Relaxed surfaces of Cu3Fe4V6O24 (P-1)

Miller indices refer to the conventional cell with roughly a = 6.6 Å, b = 8.0 Å, c = 9.8 Å, alpha = 106.1°, beta = 103.7°, gamma = 102.3°. A slab's termination, or an adsorbate's site, needn't be the most stable one. Unless it was free, the lattice is the bulk crystal's, which may come from another functional.

A (001) slab (6 Cu, 8 Fe, 48 O and 12 V atoms), relaxed in r2SCAN with the first 26 atoms held:
74
Lattice="8.0222 0 0 2.7911 12.8148 0 0 0 23.6581" pbc="T T F"
V 2.438 1.758 10.37
V 3.834 8.165 10.37
O 1.732 3.32 10.498
O 3.127 9.727 10.498
Fe 2.593 5.061 10.856
Fe 3.989 11.468 10.856
O 3.9 1.872 11.133
O 5.295 8.279 11.133
O 1.357 0.594 11.155
O 2.752 7.002 11.155
O 6.666 1.472 11.44
O 8.062 7.879 11.44
Cu 5.316 2.936 11.829
Cu 6.712 9.344 11.829
O 3.966 4.401 12.218
O 5.361 10.808 12.218
O 6.733 4.001 12.525
O 1.253 5.278 12.503
O 8.128 10.408 12.525
O 2.649 11.686 12.503
Fe 8.039 0.812 12.802
Fe 9.434 7.219 12.802
O 0.878 2.553 13.16
O 2.274 8.96 13.16
V 8.194 4.115 13.288
V 9.59 10.522 13.288
O 5.239 5.878 7.164
O 6.635 12.285 7.164
O 4.572 3.027 7.318
O 5.967 9.435 7.318
Fe 4.196 1.235 7.711
Fe 5.591 7.643 7.711
V 4.986 4.49 8.191
V 6.381 10.897 8.191
O 2.666 1.412 8.738
O 4.061 7.819 8.738
O 5.495 0.865 8.983
O 7.959 1.968 9.045
O 6.891 7.273 8.983
O 9.355 8.375 9.045
O 6.394 4.217 9.054
O 7.79 10.624 9.054
O 3.781 4.84 9.373
O 5.177 11.247 9.373
Cu 8.158 3.816 9.503
Cu 9.554 10.224 9.503
V 6.955 0.86 9.799
O 8.923 5.599 9.751
V 8.35 7.267 9.799
O 10.319 12.007 9.751
O 1.709 0.273 13.907
V 3.678 5.013 13.859
O 3.105 6.681 13.907
V 5.073 11.42 13.859
Cu 2.474 2.057 14.155
Cu 3.869 8.464 14.155
O 6.851 1.033 14.285
O 8.247 7.44 14.285
O 4.238 1.656 14.604
O 2.673 3.905 14.614
O 5.633 8.063 14.604
O 4.068 10.312 14.614
O 5.137 5.007 14.675
O 6.533 11.415 14.675
O 7.966 4.461 14.92
O 9.362 10.868 14.92
V 5.646 1.383 15.467
V 7.042 7.791 15.467
Fe 6.437 4.637 15.947
Fe 7.832 11.045 15.947
O 6.061 2.845 16.34
O 7.456 9.253 16.34
O 6.788 6.402 16.494
O 8.184 12.81 16.494

A (001) slab with OH added as an adsorbate (6 Cu, 8 Fe, 1 H, 49 O and 12 V atoms, net moment 1 μB), relaxed in r2SCAN with the first 38 atoms held:
76
Lattice="8.0222 0 0 2.7911 12.8148 0 0 0 23.6581" pbc="T T F"
O 5.239 5.878 5.914
O 6.635 12.285 5.914
O 4.572 3.027 6.068
O 5.967 9.435 6.068
Fe 4.196 1.235 6.461
Fe 5.591 7.643 6.461
V 4.986 4.49 6.941
V 6.381 10.897 6.941
O 2.666 1.412 7.488
O 4.061 7.819 7.488
O 5.495 0.865 7.733
O 6.891 7.273 7.733
O 7.959 1.968 7.795
O 6.394 4.217 7.804
O 9.355 8.375 7.795
O 7.79 10.624 7.804
O 3.781 4.84 8.123
O 5.177 11.247 8.123
Cu 8.158 3.816 8.253
Cu 9.554 10.224 8.253
V 6.955 0.86 8.549
O 8.923 5.599 8.501
V 8.35 7.267 8.549
O 10.319 12.007 8.501
V 2.438 1.758 9.12
V 3.834 8.165 9.12
O 1.732 3.32 9.248
O 3.127 9.727 9.248
Fe 2.593 5.061 9.606
Fe 3.989 11.468 9.606
O 1.357 0.594 9.905
O 3.9 1.872 9.883
O 2.752 7.002 9.905
O 5.295 8.279 9.883
O 6.666 1.472 10.19
O 8.062 7.879 10.19
Cu 5.316 2.936 10.579
Cu 6.712 9.344 10.579
O 5.365 10.823 10.914
O 4 4.425 10.957
O 6.766 3.994 11.135
O 8.186 10.395 11.116
O 1.242 5.309 11.235
O 2.66 11.705 11.228
Fe 7.988 0.823 11.576
Fe 9.408 7.206 11.572
O 0.877 2.511 11.919
O 2.317 8.898 11.867
V 9.623 10.486 11.947
V 8.188 4.114 11.995
V 3.76 4.985 12.632
V 5.06 11.409 12.563
O 1.684 0.244 12.667
O 3.161 6.634 12.667
Cu 3.906 8.435 12.831
Cu 2.455 2.033 12.871
O 6.82 0.98 13.044
O 8.305 7.455 13.084
O 5.71 8.114 13.14
O 4.212 1.578 13.235
O 2.703 3.886 13.324
O 4.064 10.285 13.311
O 6.54 11.386 13.347
O 5.199 4.948 13.512
O 7.875 4.47 13.591
O 9.318 10.825 13.569
V 7.018 7.817 14.138
V 5.58 1.34 14.156
Fe 7.814 11.027 14.632
Fe 6.428 4.602 14.869
O 5.946 2.855 14.951
O 6.654 6.421 15.122
O 7.389 9.254 15.065
O 8.122 12.786 15.211
O 7.218 4.385 16.442
H 7.533 5.258 16.719

A (001) slab (6 Cu, 8 Fe, 48 O and 12 V atoms), relaxed in r2SCAN with the first 38 atoms held:
74
Lattice="8.0222 0 0 2.7911 12.8148 0 0 0 23.6581" pbc="T T F"
O 5.239 5.878 5.914
O 6.635 12.285 5.914
O 4.572 3.027 6.068
O 5.967 9.435 6.068
Fe 4.196 1.235 6.461
Fe 5.591 7.643 6.461
V 4.986 4.49 6.941
V 6.381 10.897 6.941
O 2.666 1.412 7.488
O 4.061 7.819 7.488
O 5.495 0.865 7.733
O 6.891 7.273 7.733
O 7.959 1.968 7.795
O 6.394 4.217 7.804
O 9.355 8.375 7.795
O 7.79 10.624 7.804
O 3.781 4.84 8.123
O 5.177 11.247 8.123
Cu 8.158 3.816 8.253
Cu 9.554 10.224 8.253
V 6.955 0.86 8.549
O 8.923 5.599 8.501
V 8.35 7.267 8.549
O 10.319 12.007 8.501
V 2.438 1.758 9.12
V 3.834 8.165 9.12
O 1.732 3.32 9.248
O 3.127 9.727 9.248
Fe 2.593 5.061 9.606
Fe 3.989 11.468 9.606
O 1.357 0.594 9.905
O 3.9 1.872 9.883
O 2.752 7.002 9.905
O 5.295 8.279 9.883
O 6.666 1.472 10.19
O 8.062 7.879 10.19
Cu 5.316 2.936 10.579
Cu 6.712 9.344 10.579
O 3.979 4.416 10.932
O 5.374 10.821 10.933
O 6.789 3.979 11.126
O 8.184 10.387 11.124
O 1.254 5.297 11.232
O 2.65 11.705 11.232
Fe 7.956 0.805 11.612
Fe 9.349 7.212 11.613
O 0.916 2.473 11.883
O 2.31 8.88 11.884
V 8.229 4.067 11.953
V 9.624 10.475 11.952
V 3.683 4.984 12.591
V 5.078 11.389 12.591
O 1.694 0.222 12.691
O 3.085 6.63 12.692
Cu 2.467 1.999 12.914
Cu 3.858 8.407 12.919
O 6.799 1.031 13.074
O 8.185 7.44 13.069
O 2.666 3.862 13.309
O 4.058 10.27 13.309
O 5.146 4.943 13.412
O 6.54 11.343 13.412
O 4.187 1.598 13.496
O 5.572 8.004 13.517
O 7.931 4.405 13.571
O 9.324 10.814 13.57
V 5.624 1.34 14.297
V 7.019 7.747 14.301
Fe 6.45 4.579 14.678
Fe 7.845 10.986 14.679
O 6.07 2.807 15.15
O 7.47 9.212 15.153
O 6.833 6.318 15.286
O 8.22 12.727 15.284

A (001) slab (6 Cu, 8 Fe, 48 O and 12 V atoms), relaxed in HSE06+D4 with the first 38 atoms held:
74
Lattice="8.0222 0 0 2.7911 12.8148 0 0 0 23.6581" pbc="T T F"
O 5.239 5.878 5.914
O 6.635 12.285 5.914
O 4.572 3.027 6.068
O 5.967 9.435 6.068
Fe 4.196 1.235 6.461
Fe 5.591 7.643 6.461
V 4.986 4.49 6.941
V 6.381 10.897 6.941
O 2.666 1.412 7.488
O 4.061 7.819 7.488
O 5.495 0.865 7.733
O 6.891 7.273 7.733
O 7.959 1.968 7.795
O 6.394 4.217 7.804
O 9.355 8.375 7.795
O 7.79 10.624 7.804
O 3.781 4.84 8.123
O 5.177 11.247 8.123
Cu 8.158 3.816 8.253
Cu 9.554 10.224 8.253
V 6.955 0.86 8.549
O 8.923 5.599 8.501
V 8.35 7.267 8.549
O 10.319 12.007 8.501
V 2.438 1.758 9.12
V 3.834 8.165 9.12
O 1.732 3.32 9.248
O 3.127 9.727 9.248
Fe 2.593 5.061 9.606
Fe 3.989 11.468 9.606
O 1.357 0.594 9.905
O 3.9 1.872 9.883
O 2.752 7.002 9.905
O 5.295 8.279 9.883
O 6.666 1.472 10.19
O 8.062 7.879 10.19
Cu 5.316 2.936 10.579
Cu 6.712 9.344 10.579
O 3.978 4.427 10.942
O 5.373 10.835 10.942
O 6.812 3.986 11.105
O 8.208 10.394 11.105
O 1.25 5.301 11.219
O 2.646 11.708 11.219
Fe 7.99 0.815 11.597
Fe 9.386 7.222 11.597
O 0.922 2.504 11.87
V 8.232 4.08 11.925
O 2.318 8.911 11.87
V 9.628 10.487 11.925
V 3.691 5.004 12.58
V 5.086 11.412 12.58
O 1.701 0.233 12.668
O 3.097 6.641 12.668
Cu 2.485 2.016 12.896
Cu 3.881 8.424 12.896
O 6.824 1.052 13.061
O 8.219 7.46 13.061
O 2.703 3.893 13.303
O 4.099 10.3 13.303
O 4.238 1.621 13.434
O 5.147 4.974 13.375
O 5.634 8.028 13.435
O 6.543 11.381 13.375
O 7.937 4.422 13.524
O 9.332 10.83 13.524
V 5.649 1.362 14.251
V 7.044 7.769 14.251
Fe 6.457 4.601 14.633
Fe 7.853 11.008 14.633
O 6.078 2.822 15.101
O 7.473 9.23 15.101
O 6.832 6.352 15.229
O 8.228 12.76 15.229

A (001) slab with OH added as an adsorbate (6 Cu, 8 Fe, 1 H, 49 O and 12 V atoms, net moment 1 μB), relaxed in HSE06+D4 with the first 38 atoms held:
76
Lattice="8.0222 0 0 2.7911 12.8148 0 0 0 23.6581" pbc="T T F"
O 5.239 5.878 5.914
O 6.635 12.285 5.914
O 4.572 3.027 6.068
O 5.967 9.435 6.068
Fe 4.196 1.235 6.461
Fe 5.591 7.643 6.461
V 4.986 4.49 6.941
V 6.381 10.897 6.941
O 2.666 1.412 7.488
O 4.061 7.819 7.488
O 5.495 0.865 7.733
O 6.891 7.273 7.733
O 7.959 1.968 7.795
O 6.394 4.217 7.804
O 9.355 8.375 7.795
O 7.79 10.624 7.804
O 3.781 4.84 8.123
O 5.177 11.247 8.123
Cu 8.158 3.816 8.253
Cu 9.554 10.224 8.253
V 6.955 0.86 8.549
O 8.923 5.599 8.501
V 8.35 7.267 8.549
O 10.319 12.007 8.501
V 2.438 1.758 9.12
V 3.834 8.165 9.12
O 1.732 3.32 9.248
O 3.127 9.727 9.248
Fe 2.593 5.061 9.606
Fe 3.989 11.468 9.606
O 1.357 0.594 9.905
O 3.9 1.872 9.883
O 2.752 7.002 9.905
O 5.295 8.279 9.883
O 6.666 1.472 10.19
O 8.062 7.879 10.19
Cu 5.316 2.936 10.579
Cu 6.712 9.344 10.579
O 5.365 10.838 10.925
O 4 4.439 10.969
O 6.792 4.001 11.106
O 8.21 10.401 11.097
O 1.243 5.312 11.221
O 2.653 11.709 11.213
Fe 8.017 0.834 11.564
Fe 9.437 7.215 11.559
O 0.888 2.537 11.901
O 2.323 8.923 11.853
V 9.628 10.496 11.918
V 8.193 4.122 11.959
O 1.692 0.251 12.646
V 3.764 5.005 12.621
V 5.07 11.427 12.555
O 3.165 6.643 12.65
Cu 3.918 8.449 12.819
Cu 2.471 2.046 12.856
O 6.838 1.015 13.033
O 8.315 7.472 13.068
O 5.744 8.126 13.112
O 4.253 1.599 13.195
O 2.737 3.916 13.318
O 4.099 10.314 13.3
O 6.539 11.412 13.32
O 7.877 4.483 13.533
O 5.2 4.974 13.476
O 9.331 10.84 13.52
V 5.602 1.367 14.117
V 7.038 7.83 14.099
Fe 7.829 11.045 14.591
Fe 6.437 4.621 14.815
O 5.954 2.876 14.906
O 7.406 9.26 15.013
O 6.67 6.437 15.073
O 8.138 12.813 15.154
O 7.211 4.414 16.385
H 7.511 5.291 16.656
